Relaxed structures: amorphous SiO2/HfO2 with an oxide layer of 50% Ge and 50% Tb

Each slab has the added oxide between SiO2 below and HfO2 above. Learned potentials melted, quenched and relaxed it. DFT then relaxed only its middle, for up to 12 steps.

A slab (Ge4Hf24O110Si24Tb4), relaxed in r2SCAN:
166
Lattice="10.5 0 0 0 10.5 0 0 0 29" pbc="T T F"
O 4.412 6.795 5.082
O 7.144 5.593 5.183
O 6.762 8.245 5.221
O 9.366 8.758 5.23
O 7.743 0.365 5.416
O 1.712 7.989 5.412
O 1.966 5.513 5.618
Si 6.051 6.814 5.597
O 9.973 4.476 5.664
Si 2.872 6.86 5.803
Si 7.913 9.271 5.811
O 7.751 3.126 5.961
Si 8.308 4.665 5.987
Si 0.274 8.526 6.05
O 5.55 1.588 6.092
Si 7.18 1.645 6.291
Si 0.908 4.649 6.524
O 0.64 10.018 6.541
O 3.124 0.401 6.642
O 1.903 3.441 7.047
Si 4.538 0.977 7.209
O 5.881 6.712 7.209
O 10.245 7.582 7.25
O 8.402 5.485 7.384
O 3.268 7.054 7.38
Si 1.796 0.036 7.512
O 7.734 9.245 7.459
O 4.245 4.676 7.584
O 7.498 1.3 7.869
O 0.429 5.288 7.956
Si 4.544 6.226 7.967
Si 9.655 6.299 8.035
Si 3.195 3.532 8.059
O 5.365 10.351 8.06
O 4.045 2.17 8.167
O 1.057 1.199 8.407
Si 6.973 10.341 8.418
O 2.264 9.379 8.558
O 2.6 3.845 9.504
O 4.614 6.52 9.542
O 9.326 6.71 9.565
Si 0.466 1.022 9.867
O 7.312 10.194 9.971
O 9.854 2.034 10.197
Si 2.469 9.501 10.157
O 3.483 0.243 10.324
O 8.49 4.438 10.4
O 0.99 10.251 10.652
O 2.815 8.068 10.787
O 7.415 2.148 10.975
Si 8.749 2.994 11.048
Si 8.92 5.944 10.967
Si 3.923 6.823 10.992
Si 2.853 3.881 11.093
Si 7.162 0.576 11.37
O 3.9 2.676 11.454
O 3.253 5.402 11.479
Si 4.091 1.054 11.611
O 1.43 3.511 11.747
O 5.607 0.6 11.772
O 7.811 6.699 11.828
O 10.271 5.624 11.868
O 4.978 7.251 12.081
O 8.146 0.123 12.507
O 9.471 3.197 12.474
Si 0.232 4.234 12.589
O 3.261 0.42 12.815
Hf 6.479 7.011 13.4
O 0.763 4.375 14.069
O 6.829 8.657 14.342
O 7.447 5.583 14.384
Ge 3.445 0.719 14.535
Tb 8.449 10.263 14.639
O 1.951 1.638 14.716
O 4.839 1.65 14.92
O 0.171 9.695 14.895
O 4.874 6.747 14.964
O 3.556 9.619 15.268
O 9.542 1.573 15.436
O 1.895 6.255 15.442
Ge 0.587 0.891 15.527
Si 0.727 5.017 15.552
O 9.766 5.688 15.729
Si 8.11 5.61 15.864
Ge 3.642 6.069 15.975
Tb 1.732 8.65 16.063
Tb 5.602 8.858 16.31
Tb 5.534 2.942 16.45
O 7.176 0.087 16.493
O 7.577 4.21 16.58
O 7.668 7.007 16.611
O 1.196 4 16.68
O 3.943 4.524 16.717
O 1.481 0.211 16.905
O 3.522 7.355 17.192
O 3.845 2.121 18.057
O 4.189 9.687 18.113
O 9.145 9.098 18.243
O 6.466 2.304 18.31
Hf 2.439 3.759 18.307
Hf 7.904 0.302 18.423
O 8.974 2.087 18.382
O 9.193 5.568 18.407
O 1.586 8.733 18.369
O 6.584 8.887 18.37
O 6.593 5.609 18.539
O 1.753 5.788 18.508
Hf 2.659 0.448 18.622
O 1.352 2.112 18.563
Hf 7.957 3.893 18.685
Hf 7.959 7.306 18.659
Ge 2.561 7.317 18.892
O 4.112 4.085 19.641
O 4.099 7.353 19.773
Hf 5.248 9.272 19.835
Hf 10.391 2.07 19.914
Hf 5.168 2.221 19.857
Hf 0.081 5.576 19.908
Hf 10.489 9.103 19.86
Hf 5.346 5.652 20.001
O 9.358 0.291 20.086
O 6.62 0.384 20.135
O 9.435 7.364 20.134
O 4.067 0.534 20.218
O 9.38 3.854 20.189
O 1.403 0.221 20.275
O 1.417 3.928 20.273
O 6.612 3.845 20.392
O 1.459 7.365 20.403
O 6.622 7.397 20.396
O 0.254 2.124 21.998
O 5.5 2.126 22.022
O 0.253 5.623 21.998
O 5.499 5.625 22.021
O 0.252 9.124 21.998
O 5.499 9.124 22.022
O 2.782 2.118 22.207
O 8.027 2.127 22.206
O 2.781 5.62 22.205
O 8.026 5.624 22.206
O 2.782 9.12 22.207
O 8.024 9.125 22.208
Hf 1.668 0.369 22.486
Hf 6.912 0.376 22.503
Hf 1.667 3.869 22.483
Hf 6.912 3.875 22.504
Hf 1.667 7.37 22.483
Hf 6.912 7.374 22.503
Hf 4.247 2.118 23.605
Hf 9.504 2.124 23.586
Hf 4.246 5.619 23.603
Hf 9.504 5.623 23.585
Hf 4.247 9.119 23.605
Hf 9.503 9.123 23.586
O 0.295 0.374 23.953
O 3.099 0.368 24.026
O 5.542 0.373 23.978
O 8.356 0.377 24.021
O 0.298 3.871 23.954
O 3.099 3.869 24.021
O 5.543 3.873 23.979
O 8.358 3.876 24.022
O 0.296 7.374 23.953
O 3.099 7.368 24.021
O 5.543 7.37 23.978
O 8.357 7.373 24.02

A slab (Ge4Hf24O110Si24Tb4), relaxed in r2SCAN:
166
Lattice="10.5 0 0 0 10.5 0 0 0 29" pbc="T T F"
O 4.008 6.889 5.163
O 0.987 2.714 5.301
O 1.86 5.415 5.29
O 1.375 8.033 5.347
O 0.278 0.039 5.494
O 5.607 4.732 5.534
O 6.736 7.254 5.548
O 9.162 8.438 5.701
Si 2.464 6.873 5.76
O 5.872 1.86 5.884
Si 0.933 4.253 5.923
Si 5.41 6.345 5.857
O 9.908 4.815 6.028
Si 0.179 8.973 6
O 6.916 9.828 6.147
Si 1.073 1.298 6.153
Si 7.649 8.38 6.339
O 2.594 0.757 6.374
Si 6.163 3.413 6.351
O 7.766 3.491 6.369
Si 6.219 0.589 6.881
Si 8.824 4.387 7.169
O 2.664 7.051 7.38
O 1.383 4.031 7.452
O 5.21 6.527 7.456
O 4.829 0.07 7.577
O 0.377 8.959 7.599
O 0.527 1.597 7.683
Si 3.307 0.58 7.829
O 8.032 5.595 7.849
O 5.564 3.476 7.851
O 7.77 8.082 7.949
O 7.292 1.156 7.993
Si 3.836 6.4 8.307
Si 0.557 3.048 8.431
O 9.531 3.603 8.409
O 3.46 4.846 8.43
O 3.392 2.081 8.451
Si 4.21 3.451 8.715
O 2.446 10.055 8.791
Si 8.143 6.782 8.882
Si 0.963 9.431 9.02
O 9.736 6.392 9.244
Si 7.176 1.076 9.649
O 4.321 7.087 9.747
O 10.393 10.398 9.75
O 1.201 2.908 9.898
O 6.917 6.397 9.896
O 7.116 9.982 9.893
O 1.03 8.164 10.056
O 8.554 1.651 10.329
O 4.481 3.652 10.282
Si 10.256 7.266 10.478
O 8.8 8.067 10.541
O 5.892 1.611 10.555
Si 5.65 6.932 10.725
Si 9.673 0.649 10.987
Si 7.69 9.107 11.102
Si 4.665 2.42 11.291
O 3.197 1.67 11.367
Si 1.66 2.347 11.362
O 6.329 8.257 11.535
O 0.415 1.33 11.801
O 0.049 6.459 11.84
O 5.193 5.875 11.875
O 8.727 10.131 11.917
O 1.762 3.517 12.418
O 5.035 3.23 12.71
O 8.168 6.598 12.904
Si 5.067 4.848 13.106
Si 9.738 6.354 13.253
O 5.193 0.296 13.608
O 9.89 4.89 13.961
O 6.38 5.128 14.016
O 3.83 5.249 14.082
Ge 6.952 6.954 14.142
O 7.602 8.851 14.182
Tb 1.534 4.339 14.3
O 10.335 7.423 14.283
O 5.374 7.758 14.28
Ge 5.932 9.459 14.377
O 8.851 2.053 15.123
Tb 8.094 4.172 15.252
Tb 4.827 1.637 15.381
Tb 9.326 8.666 15.593
O 3.414 3.311 15.666
O 7.653 6.537 15.743
Ge 10.281 1.51 15.844
O 0.94 2.817 15.794
O 0.341 10.33 15.842
O 6.37 2.987 15.941
O 2.209 6.062 15.851
Ge 3.695 5.048 15.97
O 5.947 10.147 15.995
O 5.018 5.368 17.161
O 7.75 4.624 17.548
O 0.04 8.144 17.515
O 7.915 8.461 17.476
O 2.428 1.184 17.611
O 0.098 4.802 17.621
O 2.567 8.307 17.585
O 7.749 1.152 17.707
O 5.17 1.335 17.704
O 10.361 1.5 17.667
O 2.665 4.692 17.727
Hf 6.741 6.626 17.685
Hf 1.472 6.498 17.834
O 5.404 8.195 17.758
Hf 6.69 2.844 17.935
Hf 1.426 3.04 17.949
Hf 1.394 9.931 17.856
Hf 6.538 9.989 17.952
Hf 9.266 4.752 19.126
Hf 3.844 1.214 19.201
Hf 9.136 1.207 19.241
Hf 4.074 4.819 19.207
O 8.13 6.536 19.177
Hf 3.976 8.244 19.163
Hf 9.256 8.253 19.153
O 2.896 2.982 19.434
O 8.171 2.991 19.423
O 2.858 6.526 19.367
O 2.813 9.965 19.416
O 5.448 3.224 19.523
O 8.087 9.941 19.495
O 0.15 10.01 19.485
O 0.207 3.069 19.618
O 5.452 6.396 19.578
O 0.154 6.543 19.588
O 5.339 10.04 19.617
O 4.279 1.271 21.28
O 9.53 1.275 21.268
O 4.279 4.771 21.28
O 9.533 4.777 21.265
O 4.275 8.278 21.28
O 9.529 8.285 21.266
O 1.561 1.276 21.471
O 6.807 1.273 21.474
O 1.561 4.773 21.468
O 6.807 4.776 21.466
O 1.558 8.277 21.473
O 6.805 8.276 21.467
Hf 0.448 6.525 21.749
Hf 0.446 3.023 21.751
Hf 5.694 3.024 21.76
Hf 5.693 6.525 21.761
Hf 0.445 10.027 21.753
Hf 5.691 10.024 21.763
Hf 3.031 1.272 22.866
Hf 8.284 1.274 22.856
Hf 3.03 4.77 22.864
Hf 8.283 4.776 22.851
Hf 3.029 8.274 22.866
Hf 8.282 8.276 22.852
O 4.327 3.02 23.236
O 9.578 3.026 23.222
O 4.328 6.523 23.236
O 9.58 6.528 23.219
O 4.327 10.023 23.241
O 9.578 10.027 23.229
O 1.883 3.025 23.287
O 7.138 3.028 23.282
O 1.885 6.522 23.282
O 7.139 6.526 23.28
O 1.883 10.025 23.287
O 7.137 10.023 23.285

A slab (Ge4Hf24O110Si24Tb4), relaxed in r2SCAN:
166
Lattice="10.5 0 0 0 10.5 0 0 0 29" pbc="T T F"
O 7.545 0.778 5.195
O 10.329 0.141 5.311
O 1.851 8.677 5.423
O 4.796 1.503 5.539
O 2.401 5.958 5.641
O 2.276 0.732 5.689
O 6.737 3.185 5.707
Si 8.825 0.057 5.923
O 4.416 7.71 5.924
O 8.548 8.969 5.918
Si 6.364 1.635 5.952
Si 1.202 10.078 6.016
O 6.147 5.694 6.119
Si 2.773 7.508 6.076
O 2.776 3.269 6.199
Si 3.366 1.736 6.306
Si 2.027 4.667 6.609
O 0.393 4.509 6.655
Si 6.69 4.343 6.819
O 9.346 6.672 6.859
Si 5.548 6.995 6.88
Si 8.456 7.984 7.184
O 8.212 4.478 7.362
O 6.854 7.806 7.392
O 8.913 0.657 7.455
O 6.475 1.238 7.534
Si 9.656 5.201 7.47
O 0.888 9.844 7.607
O 2.497 7.604 7.676
O 3.584 1.217 7.821
O 5.593 3.934 7.962
O 2.55 5.073 8.097
O 4.798 6.534 8.241
Si 7.773 1.135 8.518
O 9.142 8.653 8.489
Si 3.217 6.475 8.586
Si 0.05 9.358 8.909
O 10.115 5.268 9.018
O 8.307 2.523 9.172
Si 3.734 1.32 9.399
Si 5.3 3.719 9.547
O 7.301 0.249 9.785
O 5.123 2.114 9.776
O 2.448 2.236 9.764
O 0.903 8.318 9.816
O 10.212 0.086 9.952
O 3.121 6.691 10.153
O 3.808 10.435 10.214
O 3.972 4.277 10.276
O 6.635 4.29 10.286
Si 7.925 3.346 10.497
Si 10.373 5.114 10.602
Si 2.616 3.494 10.771
O 1.313 4.425 10.758
O 9.155 4.143 11.152
Si 7.201 0.605 11.37
O 10.331 6.529 11.366
Si 0.755 7.874 11.386
Si 10.092 0.076 11.589
O 7.41 2.256 11.634
O 4.581 8.319 11.591
Si 3.549 7.049 11.695
Si 4.353 9.903 11.663
O 5.801 0.122 11.989
O 8.533 0.048 12.065
O 0.126 9.161 12.144
O 0.344 1.386 12.18
O 2.718 2.767 12.214
O 2.1 7.593 12.211
O 4.116 5.928 12.656
O 3.253 10.274 12.779
Si 1.358 2.368 13.054
O 0.743 3.735 13.559
O 8.13 5.508 13.74
Tb 7.709 3.423 13.761
Ge 2.425 10.328 14.326
O 1.81 1.485 14.356
O 5.711 3.547 14.599
Tb 4.692 5.591 14.726
O 7.435 1.443 14.823
O 1.38 9.091 14.868
Ge 8.345 6.303 15.237
O 8.931 7.94 15.176
O 9.381 3.041 15.332
O 4.498 7.706 15.317
O 3.719 0.045 15.504
Tb 0.807 4.198 15.671
Tb 5.41 1.623 15.752
Ge 8.777 1.52 15.902
O 10.059 0.341 16.04
O 6.775 5.948 16.037
O 2.911 5.196 16.061
Ge 4.841 9.143 16.126
O 6.248 10.083 16.118
O 9.706 5.612 16.187
Hf 10.383 8.756 16.205
O 0.563 7.352 17.556
O 8.425 1.624 17.654
O 4.453 1.662 17.745
O 4.825 4.239 17.817
O 4.109 9.321 17.762
O 9.027 9.299 17.756
O 1.265 1.841 17.853
O 1.234 9.776 17.887
O 8.257 4.294 17.996
O 1.147 4.631 17.998
Hf 6.535 5.42 18.007
Hf 3.179 5.522 18.061
Hf 2.896 0.554 18.295
Hf 10.097 0.552 18.281
Hf 9.814 5.769 18.347
O 5.005 6.736 18.368
O 7.928 6.818 18.457
O 2.736 7.13 19.3
Hf 4.786 2.902 19.445
Hf 1.134 8.323 19.385
Hf 8.327 8.487 19.439
Hf 8.145 2.938 19.485
Hf 1.212 3.155 19.482
Hf 4.555 8.342 19.462
O 6.478 1.903 19.629
O 9.969 1.959 19.727
O 2.944 1.873 19.807
O 3.019 4.402 19.807
O 10 7.193 19.826
O 6.422 9.138 19.802
O 6.451 4.465 19.91
O 9.994 4.46 19.947
O 2.937 9.679 19.925
O 10.004 9.791 19.962
O 1.21 3.266 21.588
O 4.711 3.265 21.586
O 8.213 3.267 21.584
O 1.203 8.517 21.581
O 4.712 8.515 21.581
O 8.222 8.517 21.581
O 1.21 0.544 21.775
O 4.711 0.541 21.777
O 8.213 0.544 21.772
O 1.208 5.792 21.777
O 4.71 5.79 21.778
O 8.21 5.793 21.773
Hf 2.958 4.676 22.071
Hf 6.461 4.677 22.068
Hf 9.958 4.675 22.068
Hf 2.958 9.93 22.064
Hf 6.464 9.928 22.062
Hf 9.961 9.925 22.066
Hf 1.21 2.01 23.17
Hf 4.711 2.012 23.167
Hf 8.213 2.011 23.166
Hf 1.207 7.264 23.165
Hf 4.71 7.263 23.164
Hf 8.212 7.263 23.164
O 2.961 3.306 23.543
O 6.462 3.305 23.539
O 9.957 3.303 23.542
O 2.957 8.556 23.532
O 6.463 8.556 23.532
O 9.961 8.555 23.544
O 2.96 0.864 23.591
O 6.462 0.863 23.59
O 9.961 0.86 23.593
O 2.959 6.117 23.593
O 6.461 6.115 23.591
O 9.958 6.111 23.593

A slab (Ge4Hf24O110Si24Tb4), relaxed in r2SCAN:
166
Lattice="10.5 0 0 0 10.5 0 0 0 29" pbc="T T F"
O 3.939 5.173 5.176
O 6.318 6.711 5.153
O 8.316 8.392 5.332
O 1.421 1.264 5.407
O 9.181 1.003 5.473
O 1.202 4.577 5.471
O 3.978 0.631 5.608
O 5.67 9.144 5.64
O 0.269 9.429 5.608
O 8.992 4.563 5.67
O 10.44 6.802 5.679
O 6.534 1.057 5.832
Si 5.37 5.598 5.845
Si 6.825 8.054 5.914
Si 0.126 0.5 5.991
O 6.305 4.277 6.001
Si 9.786 8.22 6.038
Si 2.709 4.539 6.064
Si 10.389 5.257 6.152
Si 5.329 0.082 6.282
Si 2.78 1.459 6.276
O 3.137 3.019 6.361
Si 7.97 1.132 6.555
Si 7.769 4.099 6.66
O 8.038 2.604 7.19
O 4.993 6.322 7.245
O 2.613 5.385 7.448
O 7.034 8.044 7.543
O 0.086 0.824 7.603
O 9.595 8.329 7.653
O 8.042 10.459 7.666
O 2.591 0.856 7.777
O 10.423 5.112 7.787
O 5.168 0.045 7.905
O 7.86 4.992 8.009
Si 8.206 8.943 8.232
Si 3.793 6.082 8.289
Si 1.27 0.757 8.704
Si 9.235 4.966 8.879
O 3.162 7.481 8.865
Si 4.91 0.634 9.365
O 4.542 2.209 9.39
O 4.205 4.953 9.41
O 1.213 2.075 9.625
O 1.196 9.929 9.566
O 8.458 9.012 9.839
O 9.075 6.251 9.869
O 3.797 10.077 9.889
O 9.301 3.707 9.952
Si 3.574 8.475 10.084
O 6.192 0.366 10.336
Si 4.376 3.59 10.301
O 5.008 7.816 10.428
Si 1.696 2.35 11.148
O 3.003 3.296 11.184
Si 1.513 9.907 11.176
O 2.472 8.588 11.302
Si 9.1 9.175 11.345
O 5.54 3.719 11.368
Si 8.569 6.373 11.41
Si 9.463 3.582 11.595
O 6.97 6.601 11.603
O 2.049 0.852 11.733
O 0.035 9.762 11.757
Si 6.546 10.475 11.849
O 0.495 3.125 11.893
Si 5.659 7.489 11.851
O 9.18 7.72 12.033
O 8.108 10.229 12.042
O 9.09 5.059 12.188
O 8.504 2.549 12.436
O 5.869 9.05 12.455
O 4.577 6.694 12.726
O 5.936 0.976 12.943
Tb 5.382 3.246 13.441
Ge 8.51 2.355 14.222
O 3.273 9.611 14.363
Hf 5.099 10.167 14.424
Ge 4.59 6.621 14.484
O 4.361 1.666 14.742
O 9.983 3.067 14.803
O 7.128 3.3 14.793
O 5.486 5.153 14.784
O 8.339 0.794 14.935
O 5.505 8.034 14.946
O 2.961 6.787 15.089
O 2.986 3.972 15.488
O 0.218 5.633 15.541
Hf 2.352 8.738 15.913
Ge 3.74 2.557 16.119
Ge 9.928 4.212 16.133
O 6.086 10.234 16.138
Hf 2.014 5.495 16.514
O 0.861 9.907 16.465
Hf 6.473 4.584 16.615
Hf 7.84 0.409 16.85
O 5.141 3.042 17.066
O 8.492 3.966 17.118
O 7.538 6.301 17.079
O 1.473 7.375 17.115
Tb 6.013 8.029 17.14
O 0.784 3.836 17.237
O 2.938 1.523 17.262
O 4.867 5.981 17.276
O 3.752 8.943 17.254
O 9.671 1.107 17.559
O 8.164 9.111 17.782
Hf 1.191 0.855 17.883
O 7.256 1.645 18.331
Tb 10.422 8.258 18.321
O 2.47 5.247 18.545
O 10.173 5.933 18.545
O 6.448 4.481 18.81
O 5.69 9.544 18.872
Hf 8.105 5.737 18.972
O 1.561 9.731 18.993
Tb 5.177 2.136 19.245
O 0.633 2.348 19.198
Hf 0.775 4.442 19.232
Hf 3.613 9.241 19.246
Hf 9.054 1.992 19.287
Hf 4.665 5.62 19.273
O 6.493 7.079 19.375
Hf 7.346 8.971 19.791
O 9.098 3.959 19.909
O 3.8 7.372 19.948
O 8.88 7.544 19.93
O 8.738 0.155 20.03
O 3.842 0.536 19.992
O 4.061 3.835 19.988
O 0.031 2.083 21.616
O 5.282 2.083 21.618
O 0.032 5.592 21.614
O 5.282 5.588 21.618
O 0.033 9.09 21.615
O 5.282 9.089 21.617
O 2.754 2.093 21.811
O 8.004 2.094 21.811
O 2.755 5.592 21.812
O 8.003 5.592 21.81
O 2.754 9.091 21.811
O 8.006 9.091 21.811
Hf 3.87 0.342 22.101
Hf 9.12 0.342 22.099
Hf 3.869 3.843 22.104
Hf 9.117 3.844 22.101
Hf 3.869 7.343 22.101
Hf 9.12 7.342 22.099
Hf 1.284 2.089 23.2
Hf 6.534 2.09 23.202
Hf 1.283 5.591 23.2
Hf 6.534 5.591 23.202
Hf 1.284 9.091 23.2
Hf 6.536 9.09 23.201
O 2.431 0.341 23.624
O 5.242 0.342 23.573
O 7.682 0.341 23.624
O 10.49 0.342 23.572
O 2.431 3.841 23.628
O 5.241 3.841 23.575
O 7.682 3.843 23.628
O 10.491 3.843 23.57
O 2.431 7.341 23.625
O 5.241 7.345 23.574
O 7.683 7.34 23.626
O 10.49 7.343 23.572

A slab (Ge4Hf24O110Si24Tb4), relaxed in r2SCAN:
166
Lattice="10.5 0 0 0 10.5 0 0 0 29" pbc="T T F"
O 1.486 5.811 5.039
O 1.448 0.438 5.333
O 2.027 2.975 5.295
O 0.643 8.482 5.395
O 9.312 0.175 5.714
O 3.98 1.221 5.71
O 10.128 4.132 5.792
Si 1.259 4.335 5.752
O 6.756 0.891 5.876
Si 1.515 7.2 5.948
Si 2.407 1.551 6.029
O 5.111 9.277 5.957
Si 0.287 9.986 5.955
O 3.102 7.544 6.162
Si 5.26 0.381 6.281
Si 8.188 0.898 6.688
Si 4.492 8.036 6.84
O 8.543 2.497 7.015
Si 9.067 4.085 7.047
O 7.865 5.227 6.969
O 5.612 6.841 7.035
O 1.867 4.511 7.255
O 0.76 6.857 7.354
O 0.387 9.993 7.578
O 2.063 1.444 7.659
Si 6.961 6.324 7.834
O 5.217 0.581 7.882
O 8.077 10.421 8.033
Si 0.943 5.465 8.175
O 10.018 4.666 8.298
O 7.754 7.709 8.267
O 4.125 8.691 8.297
Si 0.948 0.635 8.579
Si 7.757 9.158 8.973
Si 4.861 9.972 8.99
O 10.443 1.855 9.066
O 6.67 5.405 9.203
O 1.518 5.981 9.566
O 6.297 9.416 9.611
O 8.578 3.609 9.911
O 1.001 10.221 9.932
O 8.995 9.072 10.005
O 4.012 0.099 10.168
Si 9.966 2.837 10.275
Si 7.425 4.624 10.449
Si 10.388 9.353 10.742
O 0.715 3.735 10.802
Si 1.82 6.863 10.872
O 3.264 7.461 11.04
O 0.655 7.992 11.22
O 8.024 5.873 11.336
O 6.536 3.67 11.425
O 9.609 2.04 11.625
Si 4.007 0.44 11.787
O 4.841 1.837 11.953
O 1.793 5.734 12.09
O 9.89 10.078 12.13
O 2.485 0.527 12.235
O 7.312 0.978 12.182
Si 1.076 4.272 12.295
Si 6.279 2.361 12.45
Si 8.938 0.894 12.483
O 4.751 9.795 12.672
Tb 4.078 6.396 12.822
Si 7.66 6.503 12.781
O 6.18 7.133 12.843
O 2.146 3.39 13.114
O 10.184 4.569 13.059
O 8.57 7.801 13.251
Tb 1.886 9.348 13.414
Tb 6.449 9.211 13.78
O 7.838 5.322 13.896
O 6.406 2.776 13.97
O 8.996 0.98 14.064
O 3.007 7.619 14.093
O 4.059 4.769 14.35
Si 9.363 4.907 14.403
Si 2.788 3.77 14.6
Ge 9.333 7.976 14.932
O 0.212 9.004 14.929
O 9.856 6.282 15.154
O 9.128 3.587 15.291
O 1.406 4.407 15.255
O 2.676 9.89 15.353
Ge 9.411 1.856 15.492
O 5.405 8.412 15.46
O 3.318 2.632 15.608
O 7.96 8.749 15.687
O 0.524 1.449 15.814
Tb 6.122 4.118 15.793
Hf 3.464 8.084 16.073
O 2.512 6.44 16.584
O 6.973 6.014 16.657
Hf 1.216 10.236 16.682
O 8.349 1.282 16.773
Ge 1.383 5.201 16.823
Hf 6.485 7.903 17.159
O 7.61 3.684 17.478
O 4.803 1.137 17.636
Hf 3.417 2.512 17.609
O 4.77 4.099 17.567
O 2.385 8.82 17.622
O 10.338 5.347 17.651
O 10.246 9.253 17.686
O 4.619 7.648 17.851
O 2.033 1.027 18.051
O 1.996 4.087 18.067
O 8.33 7.682 18.232
Hf 8.267 5.55 18.332
O 6.511 9.622 18.34
Hf 8.469 10.077 18.304
Ge 8.46 2.438 18.392
O 9.835 1.24 18.753
O 7.332 1.384 19.245
Hf 3.098 8.009 19.334
Hf 5.403 0.646 19.394
O 9.215 3.699 19.415
O 1.427 6.661 19.448
Hf 5.007 4.625 19.522
O 6.718 5.46 19.495
Hf 10.361 7.982 19.492
Hf 0.607 4.612 19.64
Hf 1.009 0.916 19.817
O 4.319 2.609 19.819
O 1.399 9.35 19.924
O 3.886 6.15 20.035
O 9.462 6.155 20.029
O 4.076 9.702 20.01
O 9.105 9.567 20.088
O 1.346 2.799 20.16
O 5.235 0.924 21.685
O 10.482 0.934 21.673
O 5.239 4.427 21.682
O 10.483 4.431 21.676
O 5.239 7.919 21.688
O 10.486 7.928 21.677
O 2.708 0.92 21.869
O 7.954 0.934 21.877
O 2.708 4.419 21.871
O 7.956 4.436 21.881
O 2.712 7.918 21.876
O 7.957 7.931 21.88
Hf 3.824 2.671 22.162
Hf 9.07 2.684 22.161
Hf 3.826 6.167 22.166
Hf 9.072 6.183 22.166
Hf 3.825 9.671 22.167
Hf 9.069 9.683 22.16
Hf 1.234 0.922 23.257
Hf 6.486 0.929 23.27
Hf 1.236 4.42 23.26
Hf 6.485 4.429 23.272
Hf 1.237 7.92 23.261
Hf 6.487 7.927 23.275
O 5.192 2.679 23.639
O 10.442 2.679 23.633
O 5.189 6.171 23.648
O 10.44 6.178 23.639
O 5.188 9.677 23.646
O 10.439 9.683 23.631
O 2.384 2.668 23.683
O 7.634 2.681 23.692
O 2.381 6.167 23.684
O 7.634 6.183 23.698
O 2.379 9.669 23.684
O 7.631 9.681 23.689
